Relaxed structures: Pd(001) on ZrO2(111) (baddeleyite structure)

The metal film is strained to fit the substrate, and the learned potential PET-MAD placed it. DFT then relaxed the substrate's upper half and the film's two nearest planes, with the rest of the film rigid.

The substrate's slab alone (48 O and 24 Zr atoms), relaxed in r2SCAN+rVV10:
72
Lattice="-3.1438 6.7435 0 -11.5124 -6.7435 0 0 0 26.6693" pbc="T T F"
O -8.192 -3.177 5.5
O -4.007 3.567 5.5
O -12.588 -3.841 5.769
O -10.505 -1.284 5.839
O -3.177 -1.284 5.839
O -8.403 2.902 5.769
O -14.014 -0.474 6.025
O -6.686 -0.474 6.025
Zr -8.525 -1.471 6.437
Zr -4.341 5.273 6.437
Zr -12.264 -1.862 6.503
Zr -4.935 -1.862 6.503
Zr -10.31 2.312 6.693
Zr -2.982 2.312 6.693
Zr -11.151 -5.145 6.773
Zr -6.967 1.599 6.773
O -8.873 0.697 7.093
O -1.545 0.697 7.093
O -9.082 -5.169 7.156
O -4.898 1.574 7.156
O -6.886 -2.627 7.619
O -2.702 4.117 7.619
O -11.204 -3.272 7.751
O -7.02 3.471 7.751
O -12.047 -0.917 8.326
O -4.719 -0.917 8.326
O -9.062 -1.569 8.499
O -4.878 5.175 8.499
O -11.082 -5.798 8.73
O -6.898 0.945 8.73
O -10.292 1.859 8.908
O -2.964 1.859 8.908
Zr -12.204 0.881 9.282
Zr -4.876 0.882 9.282
Zr -8.779 0.402 9.359
Zr -1.451 0.402 9.359
Zr -10.941 -2.299 9.516
Zr -6.757 4.445 9.516
Zr -7.513 -2.782 9.652
Zr -3.329 3.961 9.652
O -9.37 -3.768 9.977
O -5.186 2.976 9.977
O -12.811 -2.851 10.163
O -5.483 -2.851 10.163
O -10.656 -0.333 10.381
O -3.328 -0.333 10.381
O -7.67 -0.973 10.563
O -3.486 5.771 10.563
O -8.515 1.372 11.14
O -1.187 1.372 11.14
O -12.831 0.727 11.265
O -5.503 0.728 11.265
O -7.478 -3.457 11.754
O -10.826 -2.605 11.779
O -3.294 3.286 11.754
O -6.642 4.139 11.779
Zr -12.73 -3.5 12.12
Zr -8.546 3.243 12.12
Zr -9.394 -4.217 12.192
Zr -5.21 2.526 12.192
Zr -11.18 -0.433 12.443
Zr -3.852 -0.433 12.443
Zr -7.449 -0.033 12.382
Zr -0.121 -0.033 12.382
O -13.011 -1.43 12.862
O -5.683 -1.43 12.862
O -9.203 -0.622 13.049
O -1.875 -0.622 13.049
O -11.301 -4.8 13.122
O -7.117 1.943 13.122
O -11.51 1.273 13.381
O -4.182 1.273 13.381

The strained film alone (56 Pd atoms), relaxed in r2SCAN+rVV10:
56
Lattice="-3.1438 6.7435 0 -11.5124 -6.7435 0 0 0 26.6693" pbc="T T F"
Pd -9.746 -3.938 15.245
Pd -12.289 -2.974 15.245
Pd -6.232 -2.493 15.245
Pd -8.775 -1.529 15.245
Pd -2.718 -1.048 15.245
Pd -11.318 -0.566 15.245
Pd -5.261 -0.084 15.245
Pd -13.861 0.397 15.245
Pd -7.804 0.879 15.245
Pd -1.747 1.361 15.245
Pd -10.347 1.842 15.245
Pd -4.29 2.324 15.245
Pd -6.833 3.287 15.245
Pd -3.319 4.732 15.245
Pd -11.502 -4.66 17.273
Pd -7.989 -3.215 17.273
Pd -10.531 -2.252 17.273
Pd -4.475 -1.77 17.273
Pd -13.074 -1.288 17.273
Pd -7.018 -0.806 17.273
Pd -0.961 -0.325 17.273
Pd -9.56 0.157 17.273
Pd -3.504 0.639 17.273
Pd -12.103 1.12 17.273
Pd -6.047 1.602 17.273
Pd -8.589 2.565 17.273
Pd -2.533 3.047 17.273
Pd -5.076 4.01 17.273
Pd -9.744 -3.936 19.313
Pd -12.287 -2.973 19.313
Pd -6.23 -2.491 19.313
Pd -8.773 -1.528 19.313
Pd -2.716 -1.046 19.313
Pd -11.316 -0.564 19.313
Pd -5.259 -0.083 19.313
Pd -13.859 0.399 19.313
Pd -7.802 0.88 19.313
Pd -1.745 1.362 19.313
Pd -10.345 1.844 19.313
Pd -4.288 2.326 19.313
Pd -6.831 3.289 19.313
Pd -3.317 4.734 19.313
Pd -11.501 -4.659 21.259
Pd -7.987 -3.214 21.259
Pd -10.53 -2.25 21.259
Pd -4.473 -1.769 21.259
Pd -13.073 -1.287 21.259
Pd -7.016 -0.805 21.259
Pd -0.959 -0.324 21.259
Pd -9.559 0.158 21.259
Pd -3.502 0.64 21.259
Pd -12.102 1.121 21.259
Pd -6.045 1.603 21.259
Pd -8.588 2.566 21.259
Pd -2.531 3.048 21.259
Pd -5.074 4.011 21.259
